Relaxed structures from a DFT study of H at the coincidence interface of Rh(111) with Al-terminated α-Al2O3(0001)

They can include metastable forms and reference structures, such as a clean host or a free molecule. Learned potentials proposed many of the starting structures, and made any amorphous part.

A periodic cell (HRh108), relaxed in r2SCAN:
109
Lattice="11.4019 0 0 0 11.4019 0 0 0 11.4019" pbc="T T T"
Rh 5.701 5.704 -0.001
Rh 9.498 5.704 -0.001
Rh 7.599 7.603 0
Rh 5.701 9.501 -0.001
Rh 9.498 9.501 -0.001
H 1.898 1.901 1.901
Rh 3.836 1.902 1.9
Rh 7.599 1.901 1.9
Rh 11.363 1.901 1.9
Rh 1.898 3.84 1.9
Rh 5.702 3.805 1.9
Rh 9.497 3.805 1.9
Rh 3.802 5.705 1.9
Rh 7.599 5.702 1.9
Rh 11.396 5.705 1.9
Rh 1.898 7.602 1.9
Rh 5.699 7.602 1.9
Rh 9.499 7.602 1.9
Rh 3.802 9.5 1.9
Rh 7.599 9.502 1.9
Rh 11.396 9.5 1.9
Rh 1.898 11.365 1.9
Rh 5.702 11.4 1.9
Rh 9.497 11.399 1.9
Rh 7.599 0 3.801
Rh 1.898 1.901 3.838
Rh 5.702 1.901 3.804
Rh 9.497 1.901 3.804
Rh 3.807 3.81 3.809
Rh 7.599 3.803 3.801
Rh 11.391 3.81 3.809
Rh 1.898 5.705 3.804
Rh 5.701 5.704 3.801
Rh 9.498 5.704 3.801
Rh 3.8 7.602 3.801
Rh 7.599 7.602 3.8
Rh 11.399 7.602 3.801
Rh 1.898 9.5 3.804
Rh 5.701 9.501 3.801
Rh 9.498 9.501 3.801
Rh 3.807 11.394 3.809
Rh 11.391 11.394 3.809
Rh 5.701 0.001 5.702
Rh 9.498 0.001 5.702
Rh 3.802 1.901 5.703
Rh 7.599 1.901 5.701
Rh 11.396 1.901 5.703
Rh 1.898 3.805 5.703
Rh 5.701 3.802 5.702
Rh 9.498 3.802 5.703
Rh 3.799 5.704 5.702
Rh 7.599 5.702 5.701
Rh 11.4 5.704 5.703
Rh 1.898 7.602 5.701
Rh 5.699 7.602 5.701
Rh 9.499 7.603 5.701
Rh 3.799 9.501 5.702
Rh 7.599 9.502 5.701
Rh 11.4 9.501 5.703
Rh 1.898 11.4 5.703
Rh 3.8 0 7.601
Rh 7.599 0.001 7.601
Rh 11.399 0 7.601
Rh 1.898 1.901 7.601
Rh 5.699 1.901 7.601
Rh 9.499 1.901 7.601
Rh 3.8 3.803 7.601
Rh 7.599 3.802 7.601
Rh 11.399 3.803 7.601
Rh 1.898 5.702 7.601
Rh 5.699 5.702 7.601
Rh 9.499 5.703 7.601
Rh 3.799 7.602 7.601
Rh 7.599 7.602 7.601
Rh 11.4 7.603 7.601
Rh 1.898 9.503 7.601
Rh 5.699 9.502 7.601
Rh 9.499 9.502 7.601
Rh 5.701 0.001 9.499
Rh 9.498 0.001 9.499
Rh 3.802 1.901 9.498
Rh 7.599 1.901 9.501
Rh 11.396 1.901 9.498
Rh 1.898 3.805 9.498
Rh 5.701 3.802 9.499
Rh 9.498 3.802 9.499
Rh 3.799 5.704 9.499
Rh 7.599 5.702 9.501
Rh 11.4 5.704 9.499
Rh 1.898 7.602 9.501
Rh 5.699 7.602 9.501
Rh 9.499 7.603 9.501
Rh 3.799 9.501 9.499
Rh 7.599 9.502 9.501
Rh 11.4 9.501 9.499
Rh 1.898 11.399 9.498
Rh 7.599 0 11.401
Rh 1.898 1.901 11.364
Rh 5.702 1.901 11.398
Rh 9.497 1.901 11.398
Rh 3.807 3.81 11.393
Rh 7.599 3.803 11.4
Rh 11.392 3.81 11.393
Rh 1.898 5.705 11.398
Rh 3.8 7.602 11.401
Rh 11.399 7.603 11.4
Rh 1.898 9.5 11.398
Rh 3.807 11.395 11.393
Rh 11.391 11.394 11.393

A periodic cell (HRh108), relaxed in r2SCAN:
109
Lattice="11.4019 0 0 0 11.4019 0 0 0 11.4019" pbc="T T T"
Rh 7.6 0.002 0
Rh 5.702 1.903 0.001
Rh 3.813 3.815 0
Rh 7.6 3.805 0
Rh 1.901 5.704 0
Rh 5.702 5.705 0
Rh 9.5 5.705 0
Rh 0 7.603 0
Rh 3.802 7.602 0
Rh 7.6 7.603 0
Rh 5.703 9.503 0
Rh 9.49 9.492 0
H 0.952 0.952 0.951
Rh 5.702 0.002 1.901
Rh 3.808 1.907 1.905
Rh 7.6 1.903 1.901
Rh 1.905 3.81 1.905
Rh 5.703 3.805 1.901
Rh 9.49 3.815 1.901
Rh 0 5.705 1.901
Rh 3.802 5.705 1.902
Rh 7.601 5.705 1.901
Rh 1.901 7.603 1.901
Rh 5.702 7.603 1.901
Rh 9.501 7.603 1.902
Rh 3.813 9.492 1.901
Rh 7.6 9.503 1.902
Rh 11.398 9.497 1.905
Rh 9.495 11.4 1.905
Rh 11.347 1.958 1.955
Rh 1.956 11.349 1.956
Rh 3.813 0.002 3.813
Rh 7.6 0.002 3.803
Rh 1.905 1.907 3.808
Rh 5.703 1.903 3.803
Rh 9.49 1.903 3.813
Rh 0 3.815 3.813
Rh 3.802 3.804 3.802
Rh 7.598 3.805 3.803
Rh 1.901 5.705 3.803
Rh 5.702 5.704 3.802
Rh 9.5 5.707 3.803
Rh 0 7.602 3.803
Rh 3.803 7.6 3.803
Rh 7.601 7.603 3.802
Rh 1.901 9.492 3.813
Rh 5.705 9.502 3.803
Rh 9.5 9.503 3.803
Rh 11.398 11.4 3.808
Rh 1.901 0.002 5.702
Rh 5.702 0.002 5.703
Rh 9.5 0.002 5.703
Rh 0 1.903 5.702
Rh 3.802 1.904 5.703
Rh 7.601 1.903 5.703
Rh 1.901 3.805 5.703
Rh 5.701 3.804 5.702
Rh 9.5 3.805 5.705
Rh 0 5.705 5.703
Rh 3.801 5.704 5.702
Rh 7.601 5.704 5.702
Rh 1.901 7.603 5.703
Rh 5.702 7.603 5.702
Rh 9.501 7.603 5.702
Rh 0 9.503 5.703
Rh 3.803 9.502 5.705
Rh 7.601 9.504 5.702
Rh 0 0.002 7.601
Rh 3.802 0.002 7.6
Rh 7.6 0.003 7.6
Rh 1.901 1.903 7.601
Rh 5.702 1.903 7.6
Rh 9.501 1.903 7.6
Rh 0 3.805 7.6
Rh 3.803 3.805 7.598
Rh 7.601 3.804 7.602
Rh 1.901 5.705 7.6
Rh 5.702 5.704 7.601
Rh 9.502 5.704 7.601
Rh 0 7.603 7.601
Rh 3.801 7.603 7.601
Rh 7.601 7.603 7.601
Rh 1.901 9.503 7.6
Rh 5.702 9.504 7.601
Rh 9.5 9.502 7.598
Rh 5.703 0.002 9.501
Rh 9.49 0.002 9.49
Rh 3.813 1.903 9.49
Rh 7.6 1.903 9.501
Rh 11.398 1.907 9.495
Rh 1.901 3.815 9.49
Rh 5.705 3.805 9.5
Rh 9.501 3.804 9.501
Rh 0 5.705 9.501
Rh 3.803 5.707 9.5
Rh 7.601 5.704 9.502
Rh 1.901 7.602 9.501
Rh 5.701 7.603 9.502
Rh 9.5 7.6 9.5
Rh 0 9.492 9.49
Rh 3.802 9.503 9.501
Rh 7.598 9.502 9.5
Rh 1.905 11.4 9.495
Rh 1.955 1.958 11.347
Rh 11.347 11.35 11.348
Rh 9.494 1.907 11.398
Rh 11.398 3.811 11.398
Rh 1.905 9.497 11.398
Rh 3.808 11.401 11.398

A periodic cell (HRh107), relaxed in r2SCAN:
108
Lattice="11.4019 0 0 0 11.4019 0 0 0 11.4019" pbc="T T T"
H 8.314 10.687 0.714
Rh 1.893 0.007 1.893
Rh 5.709 0.013 1.87
Rh 9.481 0.036 1.88
Rh 3.798 1.906 1.893
Rh 7.587 1.891 1.871
Rh 11.393 1.907 1.893
Rh 1.893 3.807 1.896
Rh 5.694 3.803 1.893
Rh 9.494 3.803 1.893
Rh 3.793 5.707 1.896
Rh 7.594 5.708 1.893
Rh 11.395 5.708 1.895
Rh 1.892 7.607 1.895
Rh 5.694 7.61 1.893
Rh 9.493 7.612 1.892
Rh 3.798 9.508 1.894
Rh 7.565 9.521 1.88
Rh 11.391 9.51 1.892
Rh 3.797 0.006 3.791
Rh 7.588 0.013 3.784
Rh 11.398 0.006 3.797
Rh 1.894 1.907 3.796
Rh 5.692 1.908 3.792
Rh 9.493 1.907 3.792
Rh 3.795 3.806 3.792
Rh 7.595 3.804 3.791
Rh 11.393 3.805 3.792
Rh 1.893 5.708 3.795
Rh 5.693 5.707 3.796
Rh 9.495 5.708 3.794
Rh 3.795 7.61 3.792
Rh 7.595 7.604 3.798
Rh 11.391 7.611 3.791
Rh 1.892 9.507 3.794
Rh 5.694 9.508 3.793
Rh 9.492 9.511 3.79
Rh 1.899 0.005 5.7
Rh 5.694 0.006 5.695
Rh 9.494 0.007 5.694
Rh 3.793 1.908 5.695
Rh 7.594 1.906 5.695
Rh 11.397 1.908 5.695
Rh 1.893 3.808 5.694
Rh 5.692 3.808 5.695
Rh 9.497 3.807 5.694
Rh 3.792 5.708 5.694
Rh 7.596 5.702 5.7
Rh 11.395 5.707 5.694
Rh 1.893 7.607 5.694
Rh 5.693 7.606 5.695
Rh 9.495 7.608 5.694
Rh 3.793 9.505 5.694
Rh 7.594 9.509 5.694
Rh 11.394 9.507 5.694
Rh 3.8 0.005 7.601
Rh 7.593 0.008 7.612
Rh 11.392 0.006 7.598
Rh 1.894 1.908 7.594
Rh 5.696 1.905 7.6
Rh 9.493 1.906 7.599
Rh 3.796 3.804 7.597
Rh 7.595 3.802 7.601
Rh 11.392 3.806 7.596
Rh 1.893 5.708 7.593
Rh 5.692 5.707 7.593
Rh 9.497 5.707 7.594
Rh 3.795 7.61 7.596
Rh 7.594 7.61 7.598
Rh 11.392 7.61 7.596
Rh 1.893 9.505 7.594
Rh 5.695 9.509 7.599
Rh 9.495 9.508 7.599
Rh 1.894 0.006 9.496
Rh 5.723 0.007 9.525
Rh 9.471 0.013 9.511
Rh 3.799 1.905 9.496
Rh 7.594 1.878 9.525
Rh 11.392 1.908 9.493
Rh 1.894 3.808 9.493
Rh 5.695 3.801 9.496
Rh 9.493 3.803 9.496
Rh 3.792 5.706 9.493
Rh 7.594 5.707 9.496
Rh 11.396 5.707 9.494
Rh 1.894 7.606 9.494
Rh 5.692 7.61 9.493
Rh 9.494 7.61 9.495
Rh 3.797 9.509 9.496
Rh 7.587 9.531 9.51
Rh 11.393 9.508 9.495
Rh 3.81 0.008 11.395
Rh 11.385 0.012 11.389
Rh 1.894 1.906 11.395
Rh 5.724 1.878 11.395
Rh 9.472 1.892 11.388
Rh 3.799 3.801 11.397
Rh 7.593 3.791 11.395
Rh 11.391 3.804 11.396
Rh 1.898 5.702 11.397
Rh 5.694 5.707 11.395
Rh 9.494 5.708 11.396
Rh 3.796 7.611 11.396
Rh 7.588 7.618 11.389
Rh 11.398 7.604 11.396
Rh 1.892 9.509 11.395
Rh 5.708 9.531 11.388
Rh 9.481 9.521 11.367

A periodic cell (Al32HO48Rh84), relaxed in r2SCAN with the first 28 atoms held:
165
Lattice="8.0621 4.6547 0 -8.0621 4.6547 0 0 0 24.9" pbc="T T T"
O 1.308 0.843 20.363
O 2.65 3.04 20.363
O 0.077 3.103 20.363
O -2.723 3.17 20.363
O 5.339 3.17 20.363
O -3.954 5.43 20.363
O -1.381 5.367 20.363
O 4.108 5.43 20.363
O 6.681 5.367 20.363
O 1.308 5.498 20.363
O 2.65 7.694 20.363
O 0.077 7.758 20.363
Al -1.342 2.329 20.955
Al -5.374 4.656 20.955
Al 2.689 4.656 20.955
Al -1.342 6.983 20.955
Rh 0.012 1.549 23.277
Rh 2.687 1.564 23.277
Rh -4.019 3.876 23.277
Rh -1.344 3.892 23.277
Rh 1.336 3.872 23.277
Rh 4.043 3.876 23.277
Rh 6.718 3.892 23.277
Rh -2.695 6.2 23.277
Rh 0.012 6.203 23.277
Rh 2.687 6.219 23.277
Rh 5.367 6.2 23.277
Rh 1.336 8.527 23.277
Rh -1.342 0.788 0.539
Rh -5.373 3.115 0.539
Rh -2.677 3.095 0.539
Rh -0.011 3.098 0.539
Rh 2.689 3.115 0.539
Rh -6.708 5.423 0.539
Rh -4.042 5.426 0.54
Rh -1.342 5.443 0.539
Rh 1.354 5.422 0.54
Rh 4.02 5.425 0.539
Rh -2.677 7.75 0.539
Rh -0.011 7.753 0.539
Rh 0.001 0 2.709
Rh -4.031 2.327 2.709
Rh -1.342 2.327 2.727
Rh 1.345 2.327 2.706
Rh -5.374 4.655 2.726
Rh -2.687 4.654 2.705
Rh 0.001 4.654 2.708
Rh 2.689 4.655 2.726
Rh 5.375 4.654 2.706
Rh -4.029 6.982 2.708
Rh -1.342 6.981 2.727
Rh 1.344 6.982 2.705
Rh -2.687 1.552 4.915
Rh 0.003 1.552 4.915
Rh -6.716 3.878 4.914
Rh -4.029 3.878 4.916
Rh -1.343 3.879 4.915
Rh 1.344 3.878 4.916
Rh 4.032 3.878 4.915
Rh -5.374 6.205 4.915
Rh -2.687 6.206 4.917
Rh 0.003 6.206 4.916
Rh 2.688 6.205 4.916
Rh -1.343 8.532 4.915
Rh -1.342 0.776 7.106
Rh -5.374 3.104 7.115
Rh -2.688 3.102 7.116
Rh 0.003 3.103 7.117
Rh 2.693 3.104 7.115
Rh -6.713 5.432 7.115
Rh -4.03 5.431 7.116
Rh -1.341 5.428 7.115
Rh 1.346 5.428 7.116
Rh 4.029 5.432 7.115
Rh -2.685 7.753 7.117
Rh 0 7.753 7.114
Rh -4.035 2.33 9.314
Rh -1.346 2.348 9.274
Rh 1.351 2.331 9.281
Rh -8.032 4.637 9.282
Rh 5.356 4.645 9.26
Rh -5.367 4.655 9.295
Rh -2.687 4.654 9.28
Rh 0.004 4.655 9.318
Rh 2.688 4.654 9.294
Rh -4.03 6.979 9.318
Rh -1.344 6.973 9.295
Rh 1.347 6.974 9.28
H -1.2 0.7 10.499
Rh 2.614 1.508 11.481
Rh 0.018 1.649 11.521
Rh -1.417 3.849 11.483
Rh 1.417 3.839 11.48
Rh -4.028 3.958 11.483
Rh 4.021 3.954 11.482
Rh -2.62 6.158 11.48
Rh 2.616 6.163 11.483
Rh 5.407 6.183 11.502
Rh 0.002 6.288 11.482
Rh -1.422 8.469 11.518
Rh 1.425 8.483 11.482
Al -4.039 2.332 13.442
Al 4.029 2.328 13.421
Al -8.056 4.651 13.43
Al 0 4.656 13.422
O 2.569 1.524 13.82
O 0.033 1.667 13.822
O 1.426 3.792 13.82
O -1.461 3.852 13.82
O 6.601 3.851 13.822
O -3.997 4.001 13.822
O 4.064 3.995 13.821
O -2.605 6.121 13.82
O 5.453 6.122 13.825
O 2.565 6.175 13.822
O 0.032 6.323 13.821
O 1.432 8.444 13.822
Al -1.345 2.33 14.797
Al -5.375 4.657 14.798
Al 2.686 4.653 14.796
Al -1.345 6.981 14.797
Al 1.344 2.329 15.056
Al -2.687 4.657 15.055
Al 5.373 4.655 15.056
Al 1.343 6.981 15.056
O -1.338 0.874 15.981
O -2.606 3.051 15.983
O -0.088 3.06 15.983
O -5.368 3.201 15.982
O 2.693 3.201 15.983
O -6.637 5.378 15.982
O -4.119 5.388 15.984
O 1.425 5.377 15.984
O 3.943 5.388 15.983
O -1.338 5.529 15.983
O -2.606 7.705 15.983
O -0.087 7.715 15.982
Al 0 0.001 16.918
Al -4.031 2.328 16.92
Al 4.031 2.329 16.919
Al 0 4.655 16.919
Al -1.343 2.328 17.398
Al -5.374 4.656 17.399
Al 2.687 4.656 17.398
Al -1.343 6.983 17.399
O 0.02 1.446 18.188
O 2.771 1.623 18.188
O -4.011 3.773 18.188
O 4.051 3.773 18.188
O 1.242 3.916 18.188
O -1.26 3.95 18.188
O 6.802 3.95 18.188
O 0.02 6.1 18.188
O -2.789 6.244 18.188
O 5.273 6.244 18.188
O 2.771 6.278 18.188
O 1.242 8.571 18.187
Al 1.345 2.329 19.245
Al -2.686 4.656 19.245
Al 5.376 4.656 19.245
Al 1.345 6.983 19.244
Al 0.001 0.001 19.496
Al -4.03 2.328 19.496
Al 4.032 2.328 19.496
Al 0.001 4.656 19.496

A periodic cell (Al32HO48Rh84), relaxed in r2SCAN with the first 28 atoms held:
165
Lattice="8.0621 4.6547 0 -8.0621 4.6547 0 0 0 24.9" pbc="T T T"
O 1.308 0.843 20.363
O 2.65 3.04 20.363
O 0.077 3.103 20.363
O -2.723 3.17 20.363
O 5.339 3.17 20.363
O -3.954 5.43 20.363
O -1.381 5.367 20.363
O 4.108 5.43 20.363
O 6.681 5.367 20.363
O 1.308 5.498 20.363
O 2.65 7.694 20.363
O 0.077 7.758 20.363
Al -1.342 2.329 20.955
Al -5.374 4.656 20.955
Al 2.689 4.656 20.955
Al -1.342 6.983 20.955
Rh 0.012 1.549 23.277
Rh 2.687 1.564 23.277
Rh -4.019 3.876 23.277
Rh -1.344 3.892 23.277
Rh 1.336 3.872 23.277
Rh 4.043 3.876 23.277
Rh 6.718 3.892 23.277
Rh -2.695 6.2 23.277
Rh 0.012 6.203 23.277
Rh 2.687 6.219 23.277
Rh 5.367 6.2 23.277
Rh 1.336 8.527 23.277
Rh -1.342 0.789 0.537
Rh -5.374 3.116 0.537
Rh -2.677 3.095 0.537
Rh -0.011 3.099 0.538
Rh 2.689 3.116 0.537
Rh -6.708 5.423 0.538
Rh -4.042 5.426 0.537
Rh -1.342 5.444 0.537
Rh 1.354 5.423 0.537
Rh 4.02 5.426 0.537
Rh -2.677 7.75 0.538
Rh -0.012 7.753 0.537
Rh 0 0.001 2.705
Rh -4.031 2.328 2.705
Rh -1.343 2.328 2.723
Rh 1.344 2.328 2.702
Rh 4.032 2.328 2.705
Rh -5.374 4.656 2.722
Rh -2.687 4.654 2.7
Rh 0.001 4.655 2.705
Rh 2.689 4.656 2.721
Rh 5.375 4.655 2.702
Rh -1.343 6.982 2.723
Rh 1.344 6.983 2.701
Rh -2.687 1.552 4.909
Rh 0.002 1.552 4.91
Rh 2.687 1.552 4.91
Rh -6.719 3.88 4.91
Rh -4.03 3.88 4.91
Rh -1.343 3.88 4.91
Rh 1.343 3.88 4.911
Rh 4.032 3.878 4.91
Rh 6.719 3.879 4.91
Rh -2.687 6.207 4.911
Rh 0.001 6.207 4.91
Rh 2.687 6.207 4.91
Rh -1.341 0.777 7.105
Rh -5.377 3.106 7.107
Rh -2.688 3.104 7.106
Rh 0.001 3.105 7.112
Rh 2.693 3.106 7.105
Rh -6.716 5.43 7.111
Rh -4.031 5.432 7.11
Rh -1.342 5.429 7.106
Rh 1.345 5.43 7.111
Rh 4.029 5.432 7.106
Rh -2.686 7.757 7.112
Rh 0 7.758 7.111
Rh -4.038 2.332 9.283
Rh -1.341 2.333 9.264
Rh 1.349 2.329 9.261
Rh 4.032 2.327 9.309
Rh -8.058 4.653 9.297
Rh -5.375 4.657 9.287
Rh -2.687 4.655 9.27
Rh 0.001 4.655 9.309
Rh 2.688 4.655 9.284
Rh 5.372 4.65 9.252
Rh -1.343 6.977 9.275
Rh 1.343 6.981 9.273
Rh 5.344 6.219 11.428
Rh 0.044 1.653 11.469
Rh 1.412 3.846 11.475
Rh -1.414 3.855 11.467
Rh 4.019 3.949 11.469
Rh -4.029 3.958 11.475
Rh -5.438 6.167 11.471
Rh -2.628 6.158 11.474
Rh 2.616 6.164 11.476
Rh 0.003 6.277 11.471
Rh -1.413 8.445 11.47
Rh 1.419 8.486 11.475
H -1.321 0.767 12.024
Al -4.034 2.329 13.447
Al -8.053 4.651 13.439
Al 0 4.653 13.428
Al -4.027 6.983 13.428
O 2.573 1.522 13.816
O 0.042 1.66 13.849
O -1.459 3.845 13.82
O 1.429 3.789 13.816
O 6.611 3.85 13.846
O -3.994 4 13.817
O 4.069 3.994 13.82
O -2.599 6.119 13.818
O 2.567 6.173 13.817
O 0.034 6.321 13.818
O 1.438 8.441 13.814
O 5.441 6.125 13.87
Al -1.342 2.327 14.807
Al -5.37 4.656 14.795
Al 2.69 4.651 14.794
Al -1.341 6.98 14.801
Al 1.345 2.325 15.059
Al -2.683 4.654 15.055
Al 5.377 4.656 15.066
Al 1.345 6.978 15.055
O -1.336 0.875 16
O -2.602 3.057 15.994
O -0.084 3.061 15.989
O -5.364 3.198 15.978
O 2.695 3.197 15.981
O -6.631 5.373 15.986
O -4.115 5.387 15.982
O 1.426 5.374 15.981
O 3.94 5.382 15.992
O -1.335 5.527 15.983
O -2.604 7.702 15.989
O -0.081 7.712 15.987
Al -4.028 2.327 16.92
Al -8.059 4.654 16.921
Al 0.002 4.655 16.92
Al -4.029 6.981 16.919
Al -1.341 2.327 17.402
Al -5.373 4.655 17.397
Al 2.69 4.656 17.397
Al -1.343 6.982 17.4
O 0.023 1.445 18.192
O 2.772 1.622 18.189
O -4.011 3.773 18.189
O 4.052 3.771 18.19
O 1.245 3.917 18.189
O 6.804 3.949 18.192
O -1.258 3.95 18.192
O 0.021 6.1 18.189
O -2.788 6.242 18.19
O 5.273 6.244 18.192
O 2.771 6.278 18.189
O 1.244 8.57 18.189
Al 1.346 2.329 19.243
Al -2.686 4.655 19.243
Al 5.376 4.655 19.244
Al 1.345 6.983 19.243
Al 0.002 0.001 19.496
Al -4.03 2.328 19.495
Al 4.032 2.328 19.495
Al 0.002 4.656 19.495

A periodic cell (Al32HO48Rh84), relaxed in r2SCAN with the first 28 atoms held:
165
Lattice="8.0621 4.6547 0 -8.0621 4.6547 0 0 0 24.9" pbc="T T T"
O 1.308 0.843 20.363
O 2.65 3.04 20.363
O 0.077 3.103 20.363
O -2.723 3.17 20.363
O 5.339 3.17 20.363
O -3.954 5.43 20.363
O -1.381 5.367 20.363
O 4.108 5.43 20.363
O 6.681 5.367 20.363
O 1.308 5.498 20.363
O 2.65 7.694 20.363
O 0.077 7.758 20.363
Al -1.342 2.329 20.955
Al -5.374 4.656 20.955
Al 2.689 4.656 20.955
Al -1.342 6.983 20.955
Rh 0.012 1.549 23.277
Rh 2.687 1.564 23.277
Rh -4.019 3.876 23.277
Rh -1.344 3.892 23.277
Rh 1.336 3.872 23.277
Rh 4.043 3.876 23.277
Rh 6.718 3.892 23.277
Rh -2.695 6.2 23.277
Rh 0.012 6.203 23.277
Rh 2.687 6.219 23.277
Rh 5.367 6.2 23.277
Rh 1.336 8.527 23.277
Rh -1.342 0.789 0.538
Rh -5.374 3.116 0.537
Rh -2.678 3.095 0.537
Rh -0.012 3.099 0.537
Rh 2.689 3.116 0.537
Rh -6.709 5.423 0.537
Rh -4.043 5.426 0.537
Rh -1.343 5.443 0.537
Rh 1.354 5.423 0.537
Rh 4.019 5.426 0.536
Rh -2.678 7.75 0.537
Rh -0.012 7.753 0.537
Rh -0.001 0 2.705
Rh -4.031 2.328 2.705
Rh -1.343 2.328 2.723
Rh 1.343 2.329 2.701
Rh 4.031 2.328 2.706
Rh -5.375 4.656 2.722
Rh -2.688 4.654 2.701
Rh 0 4.655 2.705
Rh 2.689 4.656 2.722
Rh 5.375 4.655 2.701
Rh -1.344 6.982 2.722
Rh 1.343 6.983 2.701
Rh -2.688 1.552 4.91
Rh 0.001 1.552 4.91
Rh 2.687 1.552 4.909
Rh -6.719 3.879 4.909
Rh -4.031 3.879 4.91
Rh -1.344 3.88 4.91
Rh 1.343 3.88 4.911
Rh 4.03 3.879 4.909
Rh 6.718 3.879 4.91
Rh -2.688 6.208 4.91
Rh 0.001 6.207 4.909
Rh 2.686 6.207 4.909
Rh -5.376 3.103 7.112
Rh -2.691 3.104 7.106
Rh 0.002 3.107 7.106
Rh 2.69 3.105 7.107
Rh -6.717 5.428 7.107
Rh -4.033 5.433 7.107
Rh -1.342 5.433 7.107
Rh 1.344 5.432 7.112
Rh 4.028 5.432 7.107
Rh 6.72 5.428 7.106
Rh -2.688 7.756 7.108
Rh 0 7.758 7.111
Rh -1.345 2.328 9.248
Rh -4.034 2.329 9.302
Rh 1.348 2.331 9.256
Rh 4.03 2.328 9.305
Rh 5.375 4.648 9.256
Rh -5.375 4.655 9.285
Rh -2.694 4.658 9.255
Rh 0.002 4.656 9.302
Rh 2.686 4.656 9.285
Rh -1.344 6.983 9.285
Rh 1.343 6.982 9.276
Rh 0 9.307 9.301
Rh 0.059 1.575 11.447
Rh -1.401 3.918 11.446
Rh 5.365 6.139 11.447
Rh 1.41 3.837 11.47
Rh 6.646 3.839 11.47
Rh 4.026 3.941 11.471
Rh -4.033 3.957 11.47
Rh -5.43 6.172 11.471
Rh -2.634 6.177 11.47
Rh 2.612 6.165 11.478
Rh -0.001 6.288 11.478
Rh 1.412 8.49 11.477
H -1.342 2.329 12.095
Al -0.002 0.004 13.433
Al -4.026 2.328 13.433
Al 4.031 2.328 13.44
Al -0.002 4.651 13.432
O 2.57 1.521 13.818
O 1.427 3.787 13.815
O 6.597 3.853 13.814
O -3.993 3.998 13.815
O 4.063 3.997 13.818
O -2.602 6.12 13.819
O 2.57 6.176 13.81
O 0.033 6.324 13.811
O 1.429 8.447 13.811
O 0.041 1.655 13.871
O -1.453 3.862 13.871
O 5.445 6.12 13.871
Al -1.343 2.328 14.824
Al -5.372 4.653 14.792
Al 2.685 4.654 14.792
Al -1.343 6.985 14.792
Al 1.344 6.982 15.048
Al 1.343 2.324 15.064
Al -2.682 4.656 15.064
Al 5.372 4.659 15.064
O -1.342 0.871 16.004
O -2.605 3.055 16.004
O -0.082 3.057 16.004
O -5.366 3.197 15.975
O 2.694 3.2 15.981
O -6.628 5.372 15.992
O -4.117 5.388 15.981
O 1.421 5.377 15.975
O 3.935 5.383 15.991
O -1.337 5.538 15.992
O -2.607 7.705 15.981
O -0.085 7.719 15.975
Al -4.032 2.328 16.921
Al 4.032 2.328 16.919
Al -8.06 4.654 16.921
Al 0.001 4.657 16.921
Al -1.343 2.328 17.41
Al -5.375 4.657 17.396
Al 2.69 4.656 17.396
Al -1.343 6.981 17.396
O 0.022 1.444 18.195
O 2.772 1.623 18.189
O -4.014 3.774 18.19
O 4.052 3.772 18.189
O 1.245 3.919 18.19
O 6.803 3.947 18.19
O -1.259 3.952 18.195
O 0.022 6.102 18.189
O -2.789 6.244 18.189
O 5.271 6.243 18.195
O 2.769 6.278 18.189
O 1.243 8.569 18.189
Al 1.346 2.329 19.243
Al -2.687 4.656 19.243
Al 5.376 4.655 19.243
Al 1.345 6.983 19.242
Al 0.001 0.001 19.495
Al -4.03 2.328 19.496
Al 4.032 2.328 19.495
Al 0.002 4.656 19.496
